Relaxed structures from a DFT study of interstitial H near the interface of GeO2 on Ge(001)

They can include metastable forms and reference structures, such as a clean host or a free molecule. Learned potentials proposed many of the starting structures, and made any amorphous part.

A periodic cell (Ge124H7O63, charge -1), relaxed in HSE06:
194
Lattice="11.3532 0 0 0 11.3532 0 0.4811 -0.3806 28.5721" pbc="T T T"
O 5.01 4.841 0.142
H 4.329 9.29 0.063
O 5.801 0.556 0.572
O 3.155 2.838 0.848
O 8.581 8.245 0.814
H 11.157 5.428 1.019
Ge 7.203 1.357 1.324
Ge 2.027 7.431 1.302
Ge 9.765 9.481 1.336
Ge 1.967 1.658 1.45
Ge 4.277 4.031 1.532
Ge 10.189 4.366 1.54
Ge 3.858 9.168 1.496
Ge 7.458 7.121 1.665
Ge 0.195 8.398 2.67
Ge 3.051 11.183 2.704
Ge 8.601 11.192 2.667
Ge 0.18 2.752 2.767
Ge 5.911 2.781 2.837
Ge 2.943 5.637 2.763
Ge 5.735 8.357 2.863
Ge 8.744 5.6 3.03
Ge 10.071 1.266 4.097
Ge 1.529 9.887 4.145
Ge 4.485 1.252 4.163
Ge 1.551 4.198 4.204
Ge 7.186 9.859 4.181
Ge 7.261 4.168 4.313
Ge 4.398 6.912 4.285
Ge 10.218 7.046 4.274
Ge 3.024 2.724 5.535
Ge 8.709 2.695 5.603
Ge 2.967 8.437 5.575
Ge 8.681 8.458 5.573
Ge 0.124 11.26 5.588
Ge 5.819 5.543 5.712
Ge 0.202 5.586 5.692
Ge 5.852 11.256 5.664
Ge 1.573 1.338 6.973
Ge 10.103 4.139 7.035
Ge 7.278 7.022 7.011
Ge 4.407 9.821 7.026
Ge 10.085 9.848 7.031
Ge 7.284 1.315 7.054
Ge 4.401 4.097 7.062
Ge 1.611 7.024 7.06
Ge 2.985 -0.085 8.4
Ge 0.191 2.746 8.444
Ge 3.017 5.583 8.448
Ge 8.675 5.582 8.418
Ge 0.148 8.413 8.449
Ge 5.86 8.42 8.443
Ge 8.7 -0.093 8.46
Ge 5.844 2.707 8.47
Ge 7.266 4.173 9.84
Ge 1.593 9.837 9.828
Ge 4.394 1.296 9.866
Ge 10.124 1.325 9.866
Ge 1.591 4.186 9.866
Ge 4.459 6.978 9.861
Ge 10.079 6.981 9.869
Ge 7.287 9.84 9.863
Ge 8.705 2.783 11.245
Ge 3.015 8.409 11.234
Ge 5.819 -0.136 11.253
Ge 11.52 -0.14 11.256
Ge 3.001 2.757 11.276
Ge 5.847 5.544 11.292
Ge 11.504 5.577 11.283
Ge 8.676 8.406 11.297
Ge 1.543 1.326 12.635
Ge 7.209 1.389 12.58
Ge 4.435 4.143 12.747
Ge 10.097 4.168 12.738
Ge 1.581 7.027 12.654
Ge 7.231 6.979 12.71
Ge 4.45 9.761 12.689
Ge 10.151 9.793 12.71
H 4.314 1.204 12.806
Ge 3.421 0.31 13.814
Ge 8.636 -0.039 13.887
Ge 11.528 2.678 14.092
Ge 2.984 5.616 14.072
Ge 8.702 5.645 14.134
Ge 5.91 2.755 14.176
Ge 5.779 8.338 14.159
Ge 0.321 8.46 14.183
Ge 7.314 9.85 15.304
Ge 10.067 1.209 15.404
Ge 1.637 4.114 15.451
Ge 10.216 6.993 15.51
Ge 7.309 4.218 15.555
Ge 4.247 7.035 15.646
Ge 4.6 1.306 15.711
Ge 1.73 9.94 15.697
Ge 9.184 8.944 16.549
Ge 10.959 10.71 16.719
Ge 8.977 2.903 16.772
Ge 11.367 5.28 16.836
Ge 3.338 3.05 16.902
Ge 5.646 5.468 16.865
Ge 6.019 11.072 16.926
O 10.16 4.08 17.316
Ge 2.829 8.371 17.302
O 4.497 4.263 17.499
H 6.909 0.537 17.861
H 0.635 5.7 18.149
O 6.399 6.391 18.188
O 8.442 8.751 18.162
O 10.793 0.105 18.349
O 8.46 2.185 18.314
O 2.52 2.49 18.371
Ge 4.644 9.654 18.362
O 2.14 7.376 18.703
O 3.962 11.042 19.246
O 10.686 7.443 19.415
O 6.727 3.883 19.57
O 5.51 8.714 19.609
Ge 6.356 7.201 19.732
Ge 9.202 8.357 19.67
O 1.09 9.692 19.721
Ge 8.238 3.015 19.815
Ge 0.965 7.959 19.854
Ge 11.066 10.752 19.901
Ge 2.604 2.95 20.044
O 9.612 4.001 20.213
O 3.838 4.149 20.296
O 7.948 7.449 20.448
O 1.109 3.722 20.47
O 9.702 9.817 20.503
Ge 5.495 4.4 20.71
Ge 3.973 0.204 20.889
O 5.637 6.121 20.925
O 11.508 0.675 20.969
O 2.883 1.549 21.037
O 8.02 1.898 21.137
Ge 10.954 3.868 21.312
O 5.586 0.683 21.352
O 1.232 7.575 21.539
O 3.507 10.227 21.907
Ge 6.563 1.907 22.096
O 10.921 5.373 22.147
O 5.872 3.512 22.169
Ge 11.252 1.06 22.642
O 10.684 2.699 22.57
O 5.67 8.393 22.595
Ge 0.416 6.709 22.816
Ge 4.42 9.492 23.183
O 10.101 -0.057 23.266
O 3.388 2.87 23.623
O 10.425 7.522 23.634
O 1.299 0.987 23.684
O 6.973 1.524 23.731
O 7.683 6.398 23.725
Ge 6.098 7.157 23.779
O 1.689 6.264 23.933
H 3.899 3.585 24.013
O 4.653 6.136 23.983
O 3.235 8.622 24.122
O 5.043 10.801 24.155
Ge 6.564 0.107 24.644
Ge 2.094 2.242 24.594
Ge 9.215 6.701 24.617
Ge 3.177 6.94 24.572
O 7.928 10.373 24.626
Ge 9.532 -0.288 24.901
O 0.969 3.53 24.906
O 10.017 5.236 25.141
O 6.023 8.21 25.183
O 10.447 9.779 25.621
H 9.52 0.983 25.726
O 2.8 1.529 26.021
Ge 11.227 4.307 25.995
O 8.711 7.613 26.031
O 6.411 0.67 26.291
O 3.081 6.716 26.303
Ge 7.078 8.004 26.536
O 1.677 10.23 26.477
O 10.377 3.013 26.817
Ge 11.53 9.463 26.919
O 0.48 7.756 26.958
Ge 2.653 0.171 27.084
O 0.847 5.122 27.205
O 6.393 6.604 27.304
Ge 1.739 6.628 27.447
O 6.882 9.451 27.489
O 4.189 10.787 27.468
Ge 5.928 10.936 27.553
O 8.109 4.339 27.688
Ge 9.355 3.223 28.233
O 1.787 0.675 28.51
Ge 6.949 5.413 28.458
O 10.838 9.928 28.456
O 8.616 1.654 28.552

A periodic cell (Ge124H7O63, charge -1), relaxed in HSE06:
194
Lattice="11.3532 0 0 0 11.3532 0 0.4811 -0.3806 28.5721" pbc="T T T"
O 5.002 4.841 0.138
H 4.314 9.29 0.056
O 5.8 0.549 0.568
O 3.155 2.826 0.849
O 8.576 8.237 0.81
H 11.152 5.425 1.019
Ge 7.202 1.352 1.321
Ge 2.023 7.425 1.298
Ge 9.761 9.472 1.334
Ge 1.965 1.65 1.46
Ge 4.274 4.025 1.53
Ge 10.184 4.361 1.539
Ge 3.85 9.165 1.492
Ge 7.451 7.115 1.666
Ge 0.188 8.388 2.669
Ge 3.043 11.172 2.717
Ge 8.595 11.185 2.663
Ge 0.174 2.748 2.767
Ge 5.907 2.774 2.835
Ge 2.937 5.63 2.76
Ge 5.726 8.353 2.859
Ge 8.738 5.593 3.032
Ge 10.063 1.26 4.094
Ge 4.481 1.246 4.166
Ge 1.545 4.194 4.205
Ge 1.518 9.87 4.156
Ge 7.176 9.854 4.178
Ge 7.255 4.159 4.315
Ge 4.39 6.909 4.282
Ge 10.212 7.04 4.277
Ge 3.019 2.721 5.536
Ge 8.705 2.686 5.606
Ge 2.955 8.418 5.59
Ge 8.671 8.456 5.571
Ge 0.106 11.252 5.588
Ge 5.81 5.539 5.705
Ge 0.199 5.582 5.697
Ge 5.843 11.246 5.667
Ge 1.563 1.328 6.964
Ge 10.099 4.134 7.038
Ge 7.267 7.018 7.006
Ge 4.393 9.815 7.029
Ge 10.067 9.842 7.041
Ge 7.279 1.304 7.057
Ge 4.389 4.105 7.062
Ge 1.602 7.002 7.088
Ge 2.945 -0.109 8.397
Ge 0.183 2.729 8.441
Ge 8.667 5.583 8.413
Ge 5.824 8.386 8.44
Ge 8.68 -0.103 8.483
Ge 5.841 2.716 8.452
Ge 3.017 5.568 8.491
Ge 0.146 8.421 8.455
Ge 4.37 1.302 9.813
Ge 7.261 4.173 9.835
Ge 10.124 1.318 9.877
Ge 1.577 4.144 9.895
Ge 4.402 7.018 9.912
Ge 10.075 6.981 9.862
Ge 1.619 9.786 9.864
Ge 7.24 9.813 9.858
Ge 0.193 -0.146 11.245
Ge 5.805 -0.082 11.198
Ge 8.722 2.807 11.243
Ge 3.011 2.712 11.304
Ge 5.828 5.55 11.265
Ge 11.518 5.596 11.289
Ge 8.655 8.395 11.295
Ge 3.179 8.599 11.377
Ge 7.215 1.404 12.536
Ge 1.649 7.068 12.571
Ge 1.586 1.256 12.702
Ge 4.418 4.159 12.73
Ge 10.117 4.184 12.732
Ge 7.227 6.947 12.703
Ge 10.133 9.809 12.677
Ge 4.71 10.176 13.094
Ge 8.615 -0.046 13.87
H 5.673 11.123 14.019
Ge 5.845 2.713 14.12
Ge 11.554 2.692 14.069
Ge 2.94 5.612 14.056
Ge 8.675 5.603 14.141
Ge 0.245 8.371 14.092
Ge 5.817 8.307 14.183
Ge 2.909 -0.061 14.323
Ge 7.333 9.84 15.318
Ge 10.053 1.24 15.355
Ge 1.631 4.112 15.477
Ge 7.245 4.166 15.54
Ge 10.187 6.967 15.534
Ge 4.26 6.997 15.613
Ge 4.508 1.284 15.654
Ge 1.528 9.77 15.721
Ge 9.189 8.941 16.566
Ge 10.882 10.766 16.726
Ge 8.94 2.888 16.757
Ge 3.348 3.052 16.923
Ge 11.346 5.259 16.853
Ge 5.633 5.451 16.88
Ge 6.025 11.127 16.884
O 10.091 4.096 17.296
Ge 2.945 8.397 17.262
O 4.478 4.28 17.554
H 6.89 0.605 17.832
H 0.58 5.649 18.19
O 6.414 6.405 18.168
O 8.431 8.789 18.176
O 8.457 2.166 18.31
O 10.829 0.147 18.359
O 2.521 2.487 18.39
Ge 4.702 9.715 18.364
O 2.095 7.429 18.568
O 3.963 11.057 19.258
O 10.684 7.472 19.371
O 6.733 3.883 19.562
O 5.509 8.715 19.598
Ge 6.369 7.206 19.718
Ge 9.205 8.38 19.672
O 1.105 9.71 19.699
Ge 8.242 3.008 19.806
Ge 0.968 7.977 19.794
Ge 11.086 10.771 19.906
Ge 2.608 2.956 20.057
O 9.621 3.99 20.196
O 3.84 4.156 20.321
O 7.956 7.461 20.447
O 1.114 3.731 20.477
O 9.723 9.834 20.503
Ge 5.504 4.404 20.707
Ge 3.977 0.217 20.904
O 5.646 6.127 20.907
O 11.531 0.684 20.98
O 2.887 1.558 21.056
O 8.028 1.898 21.134
Ge 10.952 3.871 21.309
O 5.594 0.694 21.351
O 1.25 7.546 21.464
O 3.514 10.231 21.909
Ge 6.575 1.914 22.1
O 10.907 5.386 22.123
O 5.893 3.523 22.167
O 10.685 2.708 22.572
O 5.679 8.4 22.586
Ge 11.264 1.072 22.652
Ge 0.43 6.715 22.772
Ge 4.43 9.494 23.185
O 10.113 -0.048 23.268
O 3.406 2.876 23.641
O 10.448 7.534 23.605
O 1.312 1 23.689
O 6.98 1.531 23.734
O 7.701 6.413 23.7
Ge 6.113 7.162 23.767
O 1.71 6.267 23.876
H 3.914 3.592 24.032
O 4.668 6.139 23.965
O 3.245 8.621 24.119
O 5.052 10.809 24.149
Ge 6.572 0.111 24.644
Ge 2.105 2.253 24.606
Ge 9.234 6.713 24.593
Ge 3.186 6.935 24.552
O 7.935 10.378 24.613
Ge 9.538 -0.286 24.902
O 0.975 3.54 24.903
O 10.03 5.246 25.118
O 6.035 8.21 25.173
O 10.45 9.779 25.616
H 9.521 0.984 25.728
O 2.799 1.539 26.037
Ge 11.224 4.311 25.989
O 8.723 7.618 26.011
O 6.421 0.667 26.291
O 3.076 6.689 26.278
Ge 7.091 7.999 26.528
O 1.676 10.239 26.468
O 10.367 3.017 26.804
O 0.493 7.756 26.932
Ge 11.535 9.461 26.914
Ge 2.656 0.17 27.088
O 0.838 5.123 27.204
O 6.405 6.598 27.29
Ge 1.742 6.624 27.438
O 4.195 10.779 27.448
O 6.891 9.446 27.48
Ge 5.932 10.929 27.55
O 8.103 4.332 27.685
Ge 9.352 3.22 28.229
O 1.792 0.658 28.518
O 8.616 1.649 28.547
Ge 6.946 5.408 28.455
O 10.84 9.914 28.451

A periodic cell (Ge248H13O126, charge +1), relaxed in HSE06:
387
Lattice="11.3532 11.3532 0 -11.3532 11.3532 0 0.4811 -0.3806 28.5721" pbc="T T T"
H -7.02 9.296 0.062
H 4.337 9.291 0.056
O -6.34 16.187 0.137
O 5.011 16.191 0.137
O -5.55 11.898 0.578
O 5.809 11.893 0.577
O -2.77 8.237 0.811
O -8.193 14.18 0.848
O 3.16 14.181 0.846
O -2.768 19.591 0.81
H -0.185 5.435 1.034
H -0.188 16.79 1.032
Ge 2.024 7.421 1.286
Ge -1.584 9.474 1.322
Ge -4.152 12.711 1.315
Ge 7.206 12.709 1.315
Ge 2.022 18.774 1.289
Ge -1.583 20.827 1.327
Ge -9.383 13.003 1.448
Ge 1.97 13.003 1.444
Ge -1.164 4.366 1.525
Ge -7.494 9.162 1.493
Ge 3.862 9.16 1.487
Ge -7.077 15.382 1.524
Ge 4.277 15.381 1.522
Ge -1.166 15.721 1.524
Ge -3.895 7.112 1.654
Ge -3.894 18.466 1.653
Ge 0.197 8.386 2.664
Ge -8.301 11.171 2.711
Ge -2.747 11.193 2.653
Ge 3.055 11.169 2.704
Ge 8.607 11.192 2.657
Ge 0.172 14.101 2.75
Ge 0.196 19.736 2.668
Ge 0.173 2.747 2.753
Ge 2.936 5.636 2.755
Ge -5.446 14.13 2.834
Ge 5.908 14.128 2.831
Ge 2.936 16.988 2.755
Ge -5.615 8.355 2.857
Ge 5.739 8.356 2.855
Ge -2.611 5.587 3.022
Ge -2.613 16.941 3.023
Ge -9.833 9.874 4.148
Ge 1.525 9.874 4.143
Ge -1.28 12.613 4.085
Ge 10.073 12.612 4.086
Ge 1.544 4.192 4.189
Ge -4.165 9.862 4.166
Ge 7.186 9.862 4.168
Ge -6.864 12.599 4.16
Ge 4.491 12.594 4.155
Ge 1.543 15.544 4.189
Ge -4.093 4.156 4.308
Ge 4.4 6.909 4.271
Ge -1.135 7.032 4.265
Ge -4.095 15.513 4.31
Ge 4.4 18.259 4.272
Ge -1.14 18.386 4.269
Ge -8.333 14.077 5.528
Ge 3.017 14.067 5.521
Ge -2.639 2.683 5.601
Ge -8.392 8.417 5.577
Ge 2.964 8.42 5.579
Ge -2.675 8.452 5.56
Ge 0.118 11.254 5.584
Ge -2.64 14.04 5.599
Ge -2.68 19.805 5.565
Ge 0.11 22.604 5.591
Ge 0.203 5.577 5.689
Ge -5.496 11.25 5.662
Ge 5.855 11.247 5.664
Ge -5.538 16.898 5.705
Ge 0.199 16.929 5.689
Ge 5.816 16.891 5.701
Ge -1.247 4.13 7.03
Ge -4.074 7.012 6.997
Ge -6.948 9.812 7.01
Ge -1.278 9.84 7.025
Ge 4.401 9.816 7.017
Ge -9.787 12.686 6.957
Ge 1.569 12.684 6.963
Ge 4.399 15.438 7.044
Ge -1.25 15.485 7.033
Ge -4.083 18.375 7.007
Ge -1.293 21.197 7.036
Ge 1.611 7.001 7.071
Ge -4.064 12.662 7.053
Ge 7.291 12.657 7.054
Ge -6.959 15.457 7.055
Ge 1.608 18.354 7.07
Ge 0.185 2.724 8.444
Ge -2.679 5.576 8.41
Ge -5.503 8.405 8.427
Ge 0.146 8.41 8.441
Ge 5.843 8.414 8.443
Ge -8.376 11.259 8.381
Ge 2.976 11.261 8.394
Ge 0.182 14.08 8.445
Ge -2.684 16.934 8.41
Ge 0.134 19.76 8.441
Ge 3.013 5.561 8.484
Ge 8.678 11.247 8.499
Ge -2.652 11.255 8.475
Ge -5.504 14.072 8.456
Ge 5.847 14.059 8.457
Ge 3.005 16.887 8.46
Ge -4.088 4.166 9.83
Ge -6.886 6.941 9.836
Ge -9.775 9.844 9.81
Ge 1.583 9.837 9.823
Ge -6.974 12.662 9.825
Ge 4.39 12.653 9.84
Ge -4.097 15.536 9.837
Ge -1.225 1.316 9.883
Ge 1.579 4.139 9.891
Ge -1.271 6.974 9.852
Ge 4.447 6.989 9.879
Ge -4.076 9.812 9.856
Ge 7.236 9.83 9.897
Ge -1.226 12.672 9.887
Ge 1.577 15.491 9.897
Ge -1.284 18.334 9.861
Ge -2.653 2.782 11.25
Ge -5.511 11.282 11.21
Ge -2.654 14.151 11.244
Ge 2.98 19.719 11.181
Ge 0.185 -0.144 11.285
Ge 3.029 2.729 11.312
Ge 0.148 5.57 11.284
Ge 5.848 5.558 11.298
Ge -2.672 8.39 11.298
Ge 3.013 8.442 11.255
Ge 8.657 8.392 11.302
Ge 0.199 11.225 11.279
Ge 5.771 11.244 11.281
Ge 3.015 14.066 11.307
Ge 0.135 16.924 11.283
Ge 5.851 16.884 11.294
Ge -6.732 9.601 12.505
Ge 1.591 7.013 12.636
Ge 7.197 12.746 12.575
Ge -4.138 12.757 12.589
Ge 1.58 1.3 12.7
Ge -1.256 4.169 12.736
Ge 4.422 4.168 12.742
Ge -4.083 6.937 12.706
Ge 7.23 6.978 12.73
Ge -1.21 9.802 12.686
Ge 10.118 9.804 12.694
Ge 1.624 12.608 12.721
Ge -1.256 15.52 12.745
Ge 4.424 15.495 12.736
Ge 1.584 18.352 12.65
Ge 4.37 9.845 12.76
H -7.678 10.429 13.623
Ge -2.713 11.32 13.885
Ge 8.614 11.318 13.895
Ge 0.194 2.712 14.105
Ge 2.965 5.619 14.097
Ge 0.239 8.382 14.133
Ge 5.766 8.379 14.139
Ge 0.214 14.043 14.082
Ge -5.505 14.088 14.143
Ge 5.849 14.068 14.149
Ge 2.963 16.946 14.088
Ge 0.226 19.747 14.13
Ge -2.668 5.59 14.17
Ge -5.514 8.303 14.175
Ge -2.684 16.96 14.163
Ge 2.987 11.242 14.281
Ge -8.599 11.482 14.54
Ge -4.044 9.879 15.303
Ge 7.283 9.87 15.314
Ge -1.294 12.616 15.377
Ge 10.036 12.619 15.379
Ge 1.612 4.15 15.505
Ge 1.611 15.477 15.497
Ge -4.11 4.172 15.562
Ge -1.184 6.978 15.558
Ge 4.268 7.047 15.621
Ge -4.103 15.529 15.573
Ge -1.185 18.329 15.565
Ge 4.248 18.378 15.62
Ge 1.55 9.782 15.726
Ge 4.511 12.624 15.654
Ge -6.809 12.694 15.728
Ge 1.476 21.118 15.804
Ge 9.123 8.942 16.577
Ge -2.195 8.958 16.568
Ge -0.467 10.781 16.726
Ge -2.43 2.899 16.796
Ge 10.813 10.787 16.759
Ge -2.417 14.243 16.792
Ge -0.023 5.284 16.906
Ge 5.641 5.491 16.889
Ge -5.329 11.122 16.912
Ge 6.014 11.141 16.91
Ge 3.325 14.396 16.918
Ge -0.014 16.627 16.896
Ge 5.63 16.82 16.884
Ge 3.323 3.107 16.96
O -1.267 4.103 17.305
Ge 2.942 8.41 17.288
O -1.268 15.459 17.307
Ge 2.948 19.761 17.306
O 4.473 4.323 17.548
O 4.479 15.618 17.503
H -4.415 11.971 17.795
H 6.918 11.99 17.803
H 0.574 5.64 18.247
O -4.977 6.437 18.17
O 6.418 6.436 18.173
O -2.94 8.811 18.174
O 8.408 8.797 18.196
H 0.585 16.994 18.233
O -2.908 13.52 18.332
O 8.44 13.527 18.334
O 2.534 2.491 18.41
Ge -6.652 9.732 18.414
Ge 4.699 9.729 18.401
O -0.533 11.498 18.355
O 10.781 11.508 18.383
O 2.54 13.813 18.387
O 2.08 7.435 18.564
O 2.091 18.784 18.578
O -0.676 7.497 19.336
O -7.382 11.085 19.276
O 3.963 11.075 19.273
O -0.671 18.839 19.344
O -5.829 8.735 19.623
O 5.522 8.731 19.614
O -4.61 15.258 19.574
O 6.749 15.274 19.575
Ge -4.991 7.21 19.74
Ge 6.37 7.216 19.74
Ge -2.155 8.392 19.67
O 1.101 9.721 19.687
Ge -2.15 19.732 19.686
O 1.093 21.074 19.658
Ge 0.957 7.989 19.8
Ge -3.108 14.374 19.833
Ge 8.242 14.378 19.836
Ge 0.958 19.344 19.805
Ge -0.271 10.781 19.914
Ge 11.077 10.776 19.929
Ge 2.611 2.963 20.089
Ge 2.612 14.306 20.057
O -1.71 3.985 20.188
O -1.715 15.345 20.183
O 3.856 4.151 20.313
O 3.855 15.502 20.279
O -3.393 7.453 20.436
O 1.118 15.095 20.437
O 1.12 3.748 20.479
O 7.962 7.452 20.457
O -1.639 9.843 20.499
O 9.723 9.826 20.522
Ge -5.841 15.764 20.726
Ge 5.503 15.763 20.719
O -5.729 6.136 20.913
O 5.632 6.137 20.91
Ge -7.369 11.586 20.936
Ge 3.976 11.581 20.928
O 0.185 0.686 20.992
O 0.168 12.054 20.976
O -8.477 12.912 21.076
O 2.876 12.916 21.064
O -3.317 13.268 21.159
O 8.025 13.27 21.159
Ge -0.393 3.879 21.322
O -5.753 12.081 21.347
O 5.594 12.071 21.347
Ge -0.383 15.238 21.3
O 1.235 7.559 21.463
O 1.237 18.943 21.475
O -7.823 10.226 21.908
O 3.52 10.23 21.913
O -0.452 5.402 22.114
Ge -4.771 13.283 22.127
Ge 6.568 13.28 22.123
O -0.429 16.768 22.082
O -5.449 14.895 22.187
O 5.884 14.889 22.179
O -0.658 2.714 22.58
O -5.666 8.399 22.59
O 5.682 8.401 22.588
O -0.64 14.084 22.57
Ge -0.08 1.077 22.669
Ge -0.086 12.439 22.656
Ge 0.427 6.722 22.782
Ge 0.432 18.082 22.781
Ge -6.913 9.492 23.195
Ge 4.435 9.494 23.194
O -1.248 11.328 23.264
O 10.12 11.309 23.274
O 3.42 2.88 23.64
O -0.905 7.543 23.61
O 3.416 14.225 23.634
O -0.907 18.891 23.609
O 1.328 1.003 23.692
O -3.646 6.416 23.705
O 1.318 12.353 23.684
O -3.649 17.768 23.7
Ge -5.233 7.165 23.777
Ge 6.118 7.165 23.772
O -4.37 12.895 23.756
O 6.972 12.897 23.754
O 1.716 6.267 23.869
O 1.719 17.623 23.868
H 3.942 3.581 24.042
O 4.674 6.14 23.968
H 3.939 14.923 24.038
O 4.676 17.494 23.971
O -8.101 8.622 24.125
O 3.248 8.621 24.123
O -6.295 10.819 24.142
O 5.052 10.817 24.147
Ge 2.122 2.256 24.61
Ge -2.114 6.716 24.601
Ge 3.191 6.934 24.551
O -3.412 10.383 24.621
O 7.936 10.383 24.612
Ge 2.118 13.601 24.604
Ge -2.117 18.063 24.597
Ge 3.193 18.287 24.553
Ge -4.777 11.466 24.656
Ge 6.571 11.467 24.654
O 0.99 3.543 24.901
Ge -1.809 11.075 24.903
Ge 9.538 11.071 24.907
O 0.994 14.893 24.907
O -1.31 5.25 25.112
O -1.308 16.596 25.099
O -5.312 8.221 25.177
O 6.041 8.218 25.174
O -0.891 9.782 25.603
O 10.441 9.776 25.623
H -1.822 12.339 25.736
H 9.524 12.341 25.731
Ge -0.121 4.31 25.983
O -2.625 7.617 26.021
O -8.536 12.894 26.039
O 2.815 12.88 26.029
Ge -0.122 15.661 25.981
O -2.628 18.957 26.022
O 3.075 6.686 26.277
O -4.934 12.021 26.303
O 6.422 12.021 26.302
O 3.076 18.039 26.279
Ge -4.257 8.006 26.531
Ge 7.094 8.002 26.529
O -9.675 10.242 26.458
O 1.691 10.222 26.47
O -0.98 3.013 26.794
O -0.981 14.367 26.794
O 0.486 7.75 26.937
Ge 0.187 9.459 26.903
O 0.493 19.111 26.936
Ge 0.186 20.818 26.908
Ge -8.69 11.521 27.081
Ge 2.666 11.514 27.08
O 0.837 5.116 27.211
O 0.831 16.475 27.208
O -4.951 6.605 27.291
O 6.395 6.606 27.294
Ge 1.738 6.619 27.426
Ge 1.738 17.974 27.427
O -4.458 9.446 27.493
O 6.9 9.445 27.488
O -7.158 10.771 27.461
O 4.201 10.774 27.466
Ge -5.42 10.926 27.556
Ge 5.938 10.924 27.555
O -3.243 4.337 27.674
O -3.243 15.695 27.67
Ge -1.996 3.222 28.213
Ge -1.999 14.578 28.212
Ge -4.404 5.409 28.44
O -0.508 9.914 28.444
Ge -4.405 16.763 28.44
O -9.556 12.006 28.514
O 1.797 12.008 28.51
O -2.739 13.013 28.549
O 8.62 13.009 28.549
O -0.497 21.269 28.455
